Relaxed point defects in RuSTe (P213)

Each is one defect in a periodic cell, named by the atoms that it adds and removes. Nearby atoms may have rearranged, and its site needn't be the most stable one. Unless it was free, the lattice is the bulk crystal's, which may come from another functional.

One Ru vacancy (Ru15S16Te16, charge +2), loosely relaxed in r2SCAN+rVV10:
47
Lattice="6.0352 -6.0352 -6.0352 6.0352 6.0352 -6.0352 6.0352 -6.0352 6.0352" pbc="T T T"
Te 12.801 -0.75 -9.802
Te 9.781 -2.273 -8.319
S 11.356 0.713 -8.341
Te 14.362 -5.296 -6.766
Te 8.321 0.711 -6.752
S 6.854 3.576 -6.786
S 12.783 -2.299 -6.736
Ru 12.005 -0.095 -6.135
Ru 8.946 -2.955 -5.963
S 15.684 -6.781 -5.25
Te 11.333 -3.758 -5.297
S 9.774 -0.734 -5.335
Te 12.786 -6.759 -3.759
Te 6.772 -0.753 -3.759
Te 12.802 -0.737 -3.758
S 8.356 -3.719 -3.725
S 14.388 -3.732 -3.727
S 8.358 2.301 -3.726
Ru 9.11 -5.946 -3.138
Ru 15.147 -5.935 -3.097
Ru 9.161 0.1 -3.102
Ru 6.119 2.939 -2.95
Ru 6.113 -3.129 -2.949
Ru 12.164 -3.102 -2.908
Te 9.775 -8.297 -2.28
S 11.355 -5.319 -2.306
Te 3.761 -2.273 -2.294
Te 9.807 -2.255 -2.263
S 5.335 0.716 -2.318
Te 8.32 -5.287 -0.753
Te 2.269 0.726 -0.753
S 12.758 -8.357 -0.698
S 6.737 -2.287 -0.726
Ru 11.985 -6.14 -0.08
Ru 5.945 -0.071 -0.096
Ru 8.988 -8.973 0.09
Ru 2.954 -2.935 0.084
Ru 8.972 -2.911 0.093
Te 11.34 -9.841 0.726
S 9.752 -6.756 0.697
Te 5.322 -3.76 0.706
Te 11.344 -3.734 0.721
S 3.736 -0.738 0.7
S 8.346 -3.728 2.31
Ru 9.121 -5.938 2.938
Ru 6.106 -3.097 3.093
S 5.301 -5.218 3.6

One Ru vacancy (Ru15S16Te16, charge +4), loosely relaxed in r2SCAN+rVV10:
47
Lattice="6.0352 -6.0352 -6.0352 6.0352 6.0352 -6.0352 6.0352 -6.0352 6.0352" pbc="T T T"
Te 12.781 -0.737 -9.796
Ru 9.175 0.094 -9.169
Te 9.799 -2.288 -8.308
Te 14.336 -5.274 -6.791
Te 8.32 0.687 -6.754
S 6.896 3.514 -6.815
S 12.779 -2.294 -6.732
Ru 12.008 -0.091 -6.131
Ru 8.93 -2.951 -5.955
Ru 15.011 -2.945 -5.948
Te 11.328 -3.761 -5.302
S 9.789 -0.739 -5.341
Te 5.333 2.29 -5.304
S 15.499 -6.834 -5.184
Te 12.754 -6.752 -3.753
Te 6.778 -0.753 -3.764
S 8.354 -3.723 -3.724
S 14.392 -3.72 -3.733
S 8.368 2.309 -3.731
Ru 9.102 -5.941 -3.137
Ru 9.169 0.108 -3.113
Ru 6.132 2.943 -2.952
Ru 12.153 -9.128 -2.936
Ru 6.118 -3.137 -2.944
Ru 12.173 -3.107 -2.906
Te 9.774 -8.294 -2.278
S 5.331 -5.298 -2.253
S 11.353 -5.314 -2.308
Te 3.77 -2.264 -2.306
Te 9.813 -2.247 -2.277
S 5.34 0.71 -2.32
Te 2.279 0.713 -0.776
S 12.759 -8.363 -0.699
Te 8.332 -5.285 -0.747
S 6.731 -2.292 -0.736
Ru 11.986 -6.146 -0.087
Ru 5.927 -0.074 -0.109
Ru 2.962 -2.919 0.08
Ru 8.997 -2.87 0.115
Te 11.315 -9.822 0.746
S 9.754 -6.751 0.689
Te 5.334 -3.762 0.707
S 3.727 -0.744 0.707
Te 6.774 -6.77 2.285
S 8.361 -3.729 2.32
Ru 9.131 -5.935 2.926
S 5.308 -5.199 3.585

One Ru vacancy (Ru15S16Te16, charge -2), loosely relaxed in r2SCAN+rVV10:
47
Lattice="6.0352 -6.0352 -6.0352 6.0352 6.0352 -6.0352 6.0352 -6.0352 6.0352" pbc="T T T"
Te 12.792 -0.754 -9.87
Ru 12.164 -3.102 -8.961
Te 9.801 -2.261 -8.314
Te 14.379 -5.302 -6.751
Te 8.32 0.735 -6.764
S 6.789 3.673 -6.759
S 12.779 -2.294 -6.749
Ru 12.004 -0.085 -6.126
Ru 9.003 -2.95 -5.961
Ru 8.986 3.072 -5.955
S 15.722 -6.774 -5.272
Te 11.34 -3.764 -5.308
S 9.759 -0.722 -5.333
Te 5.324 2.301 -5.315
Te 12.8 -6.773 -3.757
Te 6.765 -0.758 -3.763
S 8.351 -3.743 -3.738
S 14.385 -3.728 -3.723
Te 12.785 -0.723 -3.731
S 8.356 2.294 -3.723
Ru 9.12 -5.952 -3.093
Ru 15.136 -5.938 -3.092
Ru 3.102 0.097 -3.101
Ru 9.124 0.085 -3.118
Ru 6.111 -3.099 -2.946
Ru 12.15 -3.121 -2.937
Te 9.796 -8.298 -2.277
S 5.353 -5.341 -2.33
S 11.362 -5.315 -2.315
Te 3.764 -2.267 -2.278
Te 9.797 -2.265 -2.271
S 5.325 0.717 -2.318
S 12.75 -8.355 -0.693
Te 8.319 -5.292 -0.748
S 6.745 -2.294 -0.713
Te 2.209 0.736 -0.744
Ru 11.991 -6.123 -0.081
Ru 5.961 -0.08 -0.092
Ru 8.99 -8.963 0.094
Ru 8.962 -2.934 0.084
Te 11.338 -9.876 0.716
S 9.758 -6.753 0.703
Te 5.313 -3.764 0.722
S 3.708 -0.705 0.673
S 8.353 -3.731 2.309
Ru 6.118 -3.096 3.067
S 5.311 -5.268 3.656

One Ru vacancy (Ru15S16Te16, charge +3, atomic moments summing to 0.9 μB), loosely relaxed in r2SCAN+rVV10:
47
Lattice="6.0352 -6.0352 -6.0352 6.0352 6.0352 -6.0352 6.0352 -6.0352 6.0352" pbc="T T T"
Te 12.795 -0.744 -9.798
Ru 9.142 0.102 -9.141
Te 9.788 -2.282 -8.313
Te 14.345 -5.288 -6.778
S 6.88 3.536 -6.804
S 12.78 -2.296 -6.731
Te 8.32 0.698 -6.747
Ru 12.005 -0.095 -6.133
Ru 8.93 -2.958 -5.961
Te 11.328 -3.758 -5.299
S 9.781 -0.742 -5.336
Te 5.317 2.296 -5.307
S 15.585 -6.809 -5.222
Te 12.772 -6.75 -3.754
Te 6.779 -0.751 -3.763
S 8.355 -3.72 -3.722
S 14.389 -3.726 -3.726
S 8.361 2.307 -3.722
Ru 9.109 -5.941 -3.136
Ru 9.173 0.107 -3.107
Ru 6.117 -3.128 -2.948
Ru 12.169 -3.101 -2.907
Ru 6.123 2.941 -2.948
Te 9.774 -8.293 -2.277
S 5.333 -5.312 -2.286
S 11.352 -5.314 -2.307
Te 3.767 -2.268 -2.299
Te 9.81 -2.25 -2.268
S 5.341 0.713 -2.321
Te 8.324 -5.291 -0.75
Te 2.279 0.715 -0.774
S 12.757 -8.359 -0.701
S 6.733 -2.284 -0.726
Ru 11.984 -6.144 -0.085
Ru 5.933 -0.071 -0.102
Ru 8.983 -8.98 0.091
Ru 2.957 -2.924 0.087
Ru 8.982 -2.905 0.097
Te 11.327 -9.832 0.738
S 9.754 -6.757 0.693
Te 5.328 -3.762 0.702
S 3.733 -0.742 0.705
Te 6.774 -6.77 2.279
S 8.352 -3.726 2.31
Ru 9.13 -5.936 2.931
Ru 6.11 -3.092 3.092
S 5.307 -5.199 3.583

One Ru vacancy (Ru15S16Te16, charge +1, atomic moments summing to 0.9 μB), loosely relaxed in r2SCAN+rVV10:
47
Lattice="6.0352 -6.0352 -6.0352 6.0352 6.0352 -6.0352 6.0352 -6.0352 6.0352" pbc="T T T"
Te 12.797 -0.753 -9.824
Te 9.787 -2.27 -8.316
S 11.37 0.699 -8.348
Te 8.321 0.715 -6.758
S 6.849 3.586 -6.782
S 12.784 -2.299 -6.739
Ru 12.006 -0.094 -6.13
Ru 8.957 -2.945 -5.961
S 15.688 -6.773 -5.261
Te 11.334 -3.755 -5.298
S 9.773 -0.723 -5.334
Te 5.308 2.303 -5.308
Te 12.79 -6.756 -3.759
Te 6.771 -0.758 -3.761
S 8.36 -3.73 -3.725
S 14.389 -3.731 -3.726
Te 12.788 -0.725 -3.746
S 8.357 2.299 -3.724
Ru 9.119 -5.948 -3.123
Ru 15.143 -5.937 -3.094
Ru 9.146 0.097 -3.113
Ru 6.117 -3.127 -2.951
Ru 12.163 -3.1 -2.907
Ru 6.119 2.933 -2.94
Te 9.783 -8.298 -2.283
S 11.354 -5.316 -2.31
Te 3.764 -2.272 -2.295
Te 9.803 -2.252 -2.265
S 5.328 0.711 -2.319
Te 8.321 -5.293 -0.751
S 12.756 -8.362 -0.702
S 6.732 -2.287 -0.723
Te 2.258 0.74 -0.75
Te 8.329 0.73 -0.733
Ru 11.984 -6.137 -0.078
Ru 5.947 -0.07 -0.095
Ru 8.988 -8.98 0.086
Ru 2.95 -2.935 0.08
Ru 8.969 -2.921 0.089
Te 11.345 -9.846 0.721
S 9.75 -6.76 0.7
Te 5.319 -3.764 0.713
S 3.732 -0.73 0.694
S 8.349 -3.727 2.31
Ru 9.12 -5.939 2.938
Ru 6.115 -3.087 3.081
S 5.301 -5.231 3.628

One Ru vacancy (Ru15S16Te16, charge -1, atomic moments summing to 0.9 μB), loosely relaxed in r2SCAN+rVV10:
47
Lattice="6.0352 -6.0352 -6.0352 6.0352 6.0352 -6.0352 6.0352 -6.0352 6.0352" pbc="T T T"
Te 12.788 -0.753 -9.865
Ru 12.159 -3.1 -8.96
Te 9.795 -2.265 -8.313
Te 14.37 -5.305 -6.762
Te 8.322 0.729 -6.764
S 6.817 3.64 -6.762
S 12.784 -2.293 -6.743
Ru 12.003 -0.088 -6.12
Ru 8.988 -2.946 -5.961
S 15.707 -6.765 -5.277
Te 11.339 -3.759 -5.302
S 9.762 -0.721 -5.331
Te 5.316 2.306 -5.306
Te 12.798 -6.763 -3.758
Te 6.767 -0.759 -3.764
S 8.36 -3.74 -3.73
S 14.389 -3.733 -3.726
Te 12.785 -0.721 -3.731
S 8.354 2.296 -3.726
Ru 9.117 -5.951 -3.1
Ru 15.139 -5.941 -3.092
Ru 3.099 0.095 -3.095
Ru 9.126 0.091 -3.121
Ru 6.115 -3.116 -2.956
Ru 12.157 -3.11 -2.922
Te 9.792 -8.299 -2.283
S 5.352 -5.348 -2.323
S 11.354 -5.314 -2.316
Te 3.764 -2.271 -2.286
Te 9.8 -2.257 -2.268
S 5.326 0.714 -2.317
S 12.755 -8.359 -0.698
Te 8.319 -5.296 -0.747
S 6.737 -2.292 -0.721
Te 2.223 0.743 -0.745
Ru 11.988 -6.125 -0.081
Ru 5.953 -0.078 -0.092
Ru 8.992 -8.973 0.088
Ru 2.952 -2.95 0.079
Ru 8.963 -2.933 0.087
Te 11.345 -9.863 0.715
S 9.755 -6.756 0.706
Te 5.316 -3.763 0.721
S 3.713 -0.712 0.679
S 8.352 -3.733 2.311
Ru 6.121 -3.088 3.072
S 5.303 -5.257 3.648

One Te vacancy (Ru16S16Te15, charge +2), relaxed in r2SCAN+rVV10:
47
Lattice="6.0352 -6.0352 -6.0352 6.0352 6.0352 -6.0352 6.0352 -6.0352 6.0352" pbc="T T T"
Te 12.8 -0.754 -9.809
Te 9.797 -2.269 -8.3
Te 8.303 0.736 -6.776
S 6.737 -2.308 -6.729
S 12.774 -2.306 -6.749
Ru 11.993 -0.104 -6.138
Ru 15.002 -2.934 -5.928
Ru 8.976 3.091 -5.926
Ru 8.966 -2.952 -5.825
Te 11.36 -3.787 -5.284
S 9.779 -0.709 -5.339
Te 12.807 -6.792 -3.778
S 8.277 -3.8 -3.794
Te 12.813 -0.769 -3.771
Te 6.791 -0.723 -3.778
S 14.361 -3.735 -3.735
S 8.334 2.29 -3.712
Ru 9.108 0.199 -3.162
Ru 15.152 -5.93 -3.106
Ru 9.134 -5.83 -3.099
Ru 12.262 -3.164 -2.956
Ru 6.231 -3.122 -2.955
Ru 6.134 2.923 -2.931
Te 9.805 -8.293 -2.267
S 5.344 -5.318 -2.323
S 11.383 -5.324 -2.297
Te 3.767 -2.271 -2.269
S 5.327 0.71 -2.32
S 11.352 0.684 -2.331
Te 8.306 0.752 -0.762
Te 8.305 -5.279 -0.711
S 6.738 -2.29 -0.706
S 12.74 -2.322 -0.721
Te 2.269 0.734 -0.75
Ru 11.981 -6.143 -0.09
Ru 5.946 -0.093 -0.11
Ru 11.976 -0.107 -0.111
Ru 8.927 -2.964 0.2
Te 11.321 -9.819 0.72
S 9.754 -6.765 0.701
Te 5.298 -3.78 0.723
Te 11.317 -3.783 0.746
S 3.721 -0.711 0.702
S 9.742 -0.738 0.657
S 8.363 -3.755 2.287
Ru 9.137 -5.931 2.921
Ru 6.136 -3.108 3.082

One Te vacancy (Ru16S16Te15, charge -2), loosely relaxed in r2SCAN+rVV10:
47
Lattice="6.0352 -6.0352 -6.0352 6.0352 6.0352 -6.0352 6.0352 -6.0352 6.0352" pbc="T T T"
Te 9.799 -2.272 -8.313
Te 8.303 -5.274 -6.775
S 12.776 -2.311 -6.752
Te 8.318 0.742 -6.777
S 6.743 -2.312 -6.736
Ru 12.005 -0.093 -6.132
Ru 8.967 -2.932 -5.964
Ru 15.005 -2.951 -5.942
Te 5.301 -3.78 -5.282
Te 11.315 -3.766 -5.285
S 9.771 -0.738 -5.294
Te 6.791 -6.784 -3.772
Te 12.79 -6.787 -3.753
Te 6.794 -0.771 -3.764
Te 12.783 -0.779 -3.766
S 14.33 -3.737 -3.723
S 8.347 2.256 -3.721
S 8.438 -3.646 -3.645
Ru 9.139 -5.97 -3.102
Ru 15.157 -5.948 -3.112
Ru 9.116 0.113 -3.13
Ru 12.177 -3.134 -2.955
Ru 6.128 2.921 -2.953
Ru 6.104 -3.11 -2.932
Te 9.803 -8.305 -2.266
S 5.33 -5.316 -2.322
S 11.344 -5.278 -2.296
Te 3.76 -2.265 -2.278
S 5.326 0.708 -2.329
S 11.342 0.684 -2.315
Te 8.316 -5.275 -0.764
Te 8.326 0.714 -0.761
S 6.777 -2.289 -0.722
S 12.768 -2.293 -0.732
Ru 11.997 -6.134 -0.077
Ru 5.958 -0.081 -0.086
Ru 11.99 -0.093 -0.088
Ru 8.958 -2.954 0.101
Ru 2.939 -2.931 0.087
S 9.749 -6.763 0.701
Te 5.299 -3.768 0.734
Te 11.32 -3.765 0.701
S 3.72 -0.721 0.711
S 9.762 -0.748 0.699
S 8.364 -3.732 2.251
Ru 9.111 -5.939 2.924
Ru 6.12 -3.123 3.1

One Te vacancy (Ru16S16Te15, charge +1, atomic moments summing to 0.9 μB), loosely relaxed in r2SCAN+rVV10:
47
Lattice="6.0352 -6.0352 -6.0352 6.0352 6.0352 -6.0352 6.0352 -6.0352 6.0352" pbc="T T T"
Te 12.815 -0.751 -9.8
Te 9.805 -2.262 -8.308
Te 8.309 -5.285 -6.777
S 12.775 -2.302 -6.751
Te 8.304 0.736 -6.779
S 6.745 -2.311 -6.736
Ru 11.991 -0.097 -6.142
Ru 8.977 -2.936 -5.892
Ru 15.003 -2.936 -5.928
Ru 8.967 3.088 -5.924
Te 11.349 -3.783 -5.297
S 9.769 -0.708 -5.328
Te 5.289 2.25 -5.288
Te 12.803 -6.797 -3.772
Te 12.813 -0.764 -3.78
Te 6.78 -0.738 -3.775
S 8.334 -3.745 -3.743
S 14.344 -3.727 -3.736
S 8.339 2.273 -3.707
Ru 9.141 -5.896 -3.095
Ru 15.148 -5.922 -3.116
Ru 9.103 0.176 -3.15
Ru 12.239 -3.152 -2.961
Ru 6.169 -3.113 -2.94
Ru 6.138 2.915 -2.932
Te 9.814 -8.3 -2.264
S 5.335 -5.313 -2.328
S 11.38 -5.316 -2.308
Te 3.763 -2.269 -2.264
S 5.324 0.707 -2.316
S 11.349 0.678 -2.324
Te 8.299 0.752 -0.756
Te 8.308 -5.288 -0.726
S 6.747 -2.297 -0.703
S 12.737 -2.311 -0.723
Ru 11.986 -6.142 -0.091
Ru 5.944 -0.096 -0.1
Ru 11.986 -0.097 -0.098
Ru 8.938 -2.967 0.175
Te 11.331 -9.81 0.737
S 9.755 -6.764 0.703
Te 5.296 -3.778 0.723
S 3.715 -0.719 0.708
S 9.747 -0.738 0.658
S 8.373 -3.754 2.27
Ru 9.129 -5.931 2.922
Ru 6.142 -3.123 3.084

One Te vacancy (Ru16S16Te15, charge -1, atomic moments summing to 0.7 μB), loosely relaxed in r2SCAN+rVV10:
47
Lattice="6.0352 -6.0352 -6.0352 6.0352 6.0352 -6.0352 6.0352 -6.0352 6.0352" pbc="T T T"
Te 9.8 -2.269 -8.315
Te 8.307 -5.27 -6.77
S 12.777 -2.311 -6.753
Te 8.311 0.738 -6.778
S 6.747 -2.314 -6.735
Ru 11.998 -0.095 -6.139
Ru 8.975 -2.922 -5.954
Ru 15.007 -2.948 -5.941
Ru 8.968 3.095 -5.94
Te 5.306 -3.779 -5.279
Te 11.32 -3.772 -5.295
S 9.763 -0.725 -5.318
Te 6.792 -6.777 -3.768
Te 12.792 -6.791 -3.761
Te 6.778 -0.763 -3.764
Te 12.792 -0.767 -3.774
S 14.33 -3.728 -3.729
S 8.348 2.25 -3.713
S 8.469 -3.619 -3.614
Ru 9.146 -5.96 -3.098
Ru 15.151 -5.939 -3.117
Ru 9.108 0.12 -3.133
Ru 12.189 -3.137 -2.963
Ru 6.133 2.92 -2.95
Ru 6.113 -3.108 -2.925
Te 9.809 -8.304 -2.269
S 5.33 -5.312 -2.327
S 11.36 -5.302 -2.307
Te 3.76 -2.271 -2.274
S 5.322 0.712 -2.323
S 11.342 0.681 -2.318
Te 8.313 -5.286 -0.756
Te 8.311 0.728 -0.756
S 6.754 -2.297 -0.712
S 12.75 -2.302 -0.729
Ru 11.993 -6.14 -0.085
Ru 5.948 -0.089 -0.092
Ru 11.991 -0.094 -0.092
Ru 8.954 -2.962 0.115
S 9.748 -6.764 0.703
Te 5.298 -3.774 0.727
Te 11.324 -3.778 0.719
S 3.714 -0.722 0.713
S 9.755 -0.744 0.678
S 8.372 -3.739 2.251
Ru 9.115 -5.94 2.924
Ru 6.13 -3.125 3.09

One S vacancy (Ru16S15Te16, charge +2), loosely relaxed in r2SCAN+rVV10:
47
Lattice="6.0352 -6.0352 -6.0352 6.0352 6.0352 -6.0352 6.0352 -6.0352 6.0352" pbc="T T T"
Te 9.799 -2.256 -8.335
S 11.344 0.716 -8.322
Te 8.308 0.764 -6.781
Te 8.315 -5.261 -6.736
S 12.773 -2.294 -6.737
S 6.732 3.738 -6.729
Ru 11.995 -0.088 -6.128
Ru 8.97 -2.84 -6.018
S 9.78 -0.693 -5.381
Te 5.328 -3.764 -5.281
Te 11.301 -3.757 -5.324
Te 6.799 -6.754 -3.762
Te 12.817 -6.792 -3.769
Te 6.742 -0.787 -3.758
Te 12.808 -0.755 -3.764
S 14.375 -3.732 -3.737
S 8.331 2.285 -3.73
Ru 9.222 -6.03 -3.11
Ru 15.165 -5.945 -3.107
Ru 9.125 0.021 -3.134
Ru 3.112 0.086 -3.097
Ru 6.047 -3.118 -2.852
Ru 12.096 -3.136 -2.941
Ru 6.103 2.919 -2.926
Te 9.797 -8.34 -2.272
S 11.387 -5.376 -2.301
Te 3.743 -2.261 -2.269
Te 9.798 -2.273 -2.279
S 5.331 0.726 -2.31
Te 8.323 -5.32 -0.776
S 12.773 -8.306 -0.731
S 6.692 -2.283 -0.689
Te 8.315 0.746 -0.748
Ru 11.997 -6.128 -0.09
Ru 5.957 -0.086 -0.089
Ru 12.003 -0.077 -0.084
Ru 8.945 -2.943 0.032
Ru 8.971 -8.955 0.078
Ru 2.931 -2.926 0.081
S 9.764 -6.751 0.704
Te 5.292 -3.771 0.747
Te 11.327 -3.768 0.734
S 3.753 -0.738 0.702
S 9.75 -0.707 0.698
S 8.339 -3.738 2.299
Ru 6.122 -3.12 3.099
S 5.34 -5.329 3.716

One S vacancy (Ru16S15Te16, charge -2), loosely relaxed in r2SCAN+rVV10:
47
Lattice="6.0352 -6.0352 -6.0352 6.0352 6.0352 -6.0352 6.0352 -6.0352 6.0352" pbc="T T T"
Ru 9.154 0.078 -9.141
Ru 12.162 -3.095 -8.97
Te 9.802 -2.279 -8.302
Te 8.313 -5.242 -6.764
Te 8.309 0.766 -6.788
S 6.746 -2.275 -6.739
S 12.771 -2.295 -6.746
Ru 11.988 -0.08 -6.118
Ru 8.963 -2.855 -5.985
Ru 14.995 -2.937 -5.95
Te 5.293 -3.771 -5.27
Te 11.256 -3.793 -5.252
S 9.763 -0.695 -5.344
Te 6.812 -6.76 -3.761
Te 12.83 -6.803 -3.768
Te 6.823 -0.832 -3.798
Te 12.801 -0.769 -3.757
S 14.38 -3.747 -3.736
S 8.335 2.293 -3.75
Ru 9.205 -5.984 -3.117
Ru 9.135 0.112 -3.112
Ru 12.138 -9.151 -2.915
Ru 6.079 -3.125 -2.872
Ru 12.174 -3.124 -2.926
Te 9.638 -2.427 -2.426
Te 9.786 -8.3 -2.265
S 5.323 -5.32 -2.296
S 11.387 -5.338 -2.306
Te 3.768 -2.262 -2.291
S 5.341 0.71 -2.321
S 11.347 0.694 -2.304
Te 8.293 -5.242 -0.807
Te 8.314 0.739 -0.757
S 6.729 -2.299 -0.696
S 12.763 -2.291 -0.724
Ru 11.995 -6.11 -0.094
Ru 5.956 -0.097 -0.083
Ru 12.004 -0.076 -0.079
Ru 2.946 -2.917 0.073
Ru 8.98 -2.924 0.112
S 9.758 -6.744 0.702
Te 11.325 -3.753 0.737
S 3.738 -0.721 0.708
S 9.768 -0.736 0.686
Te 5.295 -3.768 0.758
S 8.337 -3.748 2.307
Ru 9.121 -5.945 2.937

One S vacancy (Ru16S15Te16, charge +1, atomic moments summing to 0.9 μB), loosely relaxed in r2SCAN+rVV10:
47
Lattice="6.0352 -6.0352 -6.0352 6.0352 6.0352 -6.0352 6.0352 -6.0352 6.0352" pbc="T T T"
Te 9.798 -2.257 -8.318
Te 8.305 0.765 -6.783
Te 8.315 -5.257 -6.731
S 12.785 -2.296 -6.74
Ru 11.998 -0.09 -6.122
Ru 8.986 -2.843 -5.989
S 9.776 -0.686 -5.375
Te 5.338 -3.767 -5.272
Te 11.322 -3.76 -5.321
Te 12.826 -6.791 -3.771
Te 6.804 -6.746 -3.761
Te 6.747 -0.763 -3.756
Te 12.797 -0.759 -3.751
S 14.383 -3.726 -3.733
S 8.33 2.295 -3.732
Ru 9.218 -5.998 -3.097
Ru 15.173 -5.941 -3.105
Ru 3.103 0.093 -3.088
Ru 9.112 0.06 -3.144
Ru 12.128 -3.145 -2.955
Ru 6.107 2.931 -2.932
Ru 6.069 -3.099 -2.849
Te 9.656 -2.406 -2.419
Te 9.794 -8.322 -2.275
S 11.396 -5.366 -2.303
S 5.321 -5.313 -2.286
Te 3.752 -2.26 -2.269
S 5.327 0.735 -2.31
S 11.351 0.697 -2.314
Te 8.326 -5.315 -0.751
Te 8.328 0.729 -0.756
S 12.778 -8.308 -0.721
S 6.702 -2.287 -0.678
S 12.755 -2.295 -0.719
Ru 11.994 -6.127 -0.089
Ru 5.959 -0.087 -0.091
Ru 12.002 -0.081 -0.085
Ru 8.988 -8.969 0.079
Ru 8.942 -2.955 0.068
Ru 2.934 -2.927 0.084
S 9.764 -6.761 0.713
Te 11.324 -3.759 0.722
S 3.749 -0.729 0.71
S 9.757 -0.732 0.687
Te 5.29 -3.775 0.752
S 8.346 -3.731 2.307
Ru 6.118 -3.111 3.102

One S vacancy (Ru16S15Te16, charge -1, atomic moments summing to 0.8 μB), loosely relaxed in r2SCAN+rVV10:
47
Lattice="6.0352 -6.0352 -6.0352 6.0352 6.0352 -6.0352 6.0352 -6.0352 6.0352" pbc="T T T"
Ru 9.138 0.083 -9.138
Ru 12.152 -3.09 -8.972
Te 9.797 -2.273 -8.308
Te 8.31 0.765 -6.782
Te 8.314 -5.251 -6.746
S 12.783 -2.299 -6.74
Ru 11.997 -0.086 -6.117
Ru 8.981 -2.854 -5.98
S 9.766 -0.692 -5.351
Te 5.324 -3.766 -5.268
Te 11.302 -3.77 -5.284
Te 12.822 -6.8 -3.767
Te 6.81 -6.747 -3.76
Te 6.78 -0.785 -3.769
S 14.386 -3.735 -3.731
Te 12.796 -0.765 -3.747
S 8.335 2.299 -3.739
Ru 9.208 -5.983 -3.109
Ru 3.094 0.089 -3.088
Ru 9.113 0.1 -3.124
Ru 6.088 -3.111 -2.86
Ru 12.163 -3.133 -2.945
Te 9.59 -2.466 -2.481
Te 9.792 -8.306 -2.273
S 5.322 -5.321 -2.293
S 11.394 -5.342 -2.309
Te 3.764 -2.266 -2.281
S 5.34 0.726 -2.319
S 11.339 0.689 -2.307
Te 8.314 -5.275 -0.778
Te 8.329 0.732 -0.754
S 12.778 -8.313 -0.709
S 6.72 -2.293 -0.683
S 12.755 -2.289 -0.73
Ru 11.995 -6.118 -0.089
Ru 5.964 -0.086 -0.085
Ru 12 -0.078 -0.081
Ru 8.984 -8.973 0.083
Ru 2.937 -2.921 0.082
Ru 8.962 -2.944 0.1
S 9.755 -6.748 0.708
Te 11.324 -3.75 0.723
S 3.741 -0.72 0.704
S 9.765 -0.744 0.687
Te 5.289 -3.77 0.752
S 8.35 -3.742 2.307
Ru 6.11 -3.118 3.111

One interstitial Ru atom (Ru17S16Te16, charge +2), loosely relaxed in r2SCAN+rVV10:
49
Lattice="6.0352 -6.0352 -6.0352 6.0352 6.0352 -6.0352 6.0352 -6.0352 6.0352" pbc="T T T"
Te 12.792 -0.741 -9.777
Ru 12.152 -3.09 -8.949
Te 9.808 -2.259 -8.327
S 11.341 0.715 -8.348
Te 8.065 1.066 -7.029
S 6.902 -2.609 -6.828
S 12.803 -2.297 -6.745
Ru 11.986 -0.109 -6.112
Ru 9.104 -3.08 -5.926
Ru 7.975 -0.933 -5.652
S 9.782 -6.752 -5.288
Te 5.279 -3.78 -5.259
Te 11.443 -3.812 -5.254
S 10.073 -0.899 -5.183
Te 12.809 -6.812 -3.752
S 14.403 -3.704 -3.777
S 8.345 2.302 -3.755
S 8.367 -3.782 -3.712
Te 6.594 -0.697 -3.657
Ru 15.134 -5.925 -3.153
Ru 9.124 0.044 -3.193
Ru 9.12 -5.949 -3.105
Ru 6.096 -3.108 -2.917
Ru 12.166 -3.11 -2.909
Te 9.796 -8.319 -2.3
S 11.279 -5.284 -2.348
Te 9.77 -2.288 -2.268
Te 3.756 -2.245 -2.278
S 11.36 0.694 -2.31
S 5.255 0.803 -2.196
Te 8.293 -5.257 -0.754
Te 8.31 0.754 -0.769
S 6.714 -2.32 -0.691
S 12.744 -2.237 -0.693
Te 2.295 0.644 -0.723
Ru 11.732 -5.92 -0.088
Ru 5.958 -0.093 -0.053
Ru 11.97 -0.084 -0.07
Ru 8.998 -8.942 0.061
Ru 2.93 -2.859 0.073
Ru 8.944 -2.9 0.089
S 9.694 -6.706 0.727
Te 5.254 -3.777 0.719
S 9.742 -0.703 0.689
Te 11.274 -3.655 0.787
Te 6.81 -6.79 2.301
S 8.341 -3.734 2.312
Ru 9.113 -5.931 2.944
Ru 6.114 -3.148 3.093

One interstitial Ru atom (Ru17S16Te16, charge +4), loosely relaxed in r2SCAN+rVV10:
49
Lattice="6.0352 -6.0352 -6.0352 6.0352 6.0352 -6.0352 6.0352 -6.0352 6.0352" pbc="T T T"
Te 12.796 -0.749 -9.781
Te 9.802 -2.259 -8.341
S 11.339 0.692 -8.345
Te 8.067 1.11 -7.073
Te 14.372 -5.274 -6.776
S 6.875 -2.598 -6.819
S 12.793 -2.304 -6.754
Ru 11.958 -0.112 -6.118
Ru 9.053 -2.996 -5.921
Ru 7.8 -0.876 -5.6
S 9.785 -6.74 -5.308
Te 11.428 -3.8 -5.279
Te 5.28 -3.785 -5.246
S 9.998 -0.881 -5.221
Te 12.811 -6.818 -3.762
S 14.417 -3.696 -3.786
S 8.37 -3.784 -3.704
S 8.346 2.301 -3.742
Te 6.74 -0.778 -3.408
Ru 15.142 -5.919 -3.16
Ru 9.144 0.044 -3.164
Ru 9.13 -5.949 -3.122
Ru 3.102 0.111 -3.103
Ru 6.105 -3.145 -2.878
Ru 12.191 -3.13 -2.906
Ru 6.119 2.917 -2.922
S 11.269 -5.279 -2.408
Te 9.793 -8.323 -2.301
Te 9.799 -2.3 -2.264
Te 3.76 -2.244 -2.272
S 11.376 0.692 -2.303
S 5.267 0.799 -2.258
Te 8.286 -5.264 -0.758
S 12.751 -2.224 -0.697
Te 2.299 0.67 -0.727
S 6.721 -2.342 -0.647
Ru 11.718 -5.916 -0.216
Ru 5.963 -0.097 -0.077
Ru 11.974 -0.083 -0.073
Ru 9 -8.937 0.065
Ru 2.925 -2.855 0.078
Ru 8.948 -2.911 0.092
S 9.693 -6.731 0.715
Te 5.242 -3.784 0.74
S 9.756 -0.713 0.695
Te 11.295 -3.656 0.764
Te 6.809 -6.785 2.293
S 8.349 -3.735 2.304
Ru 6.118 -3.148 3.105
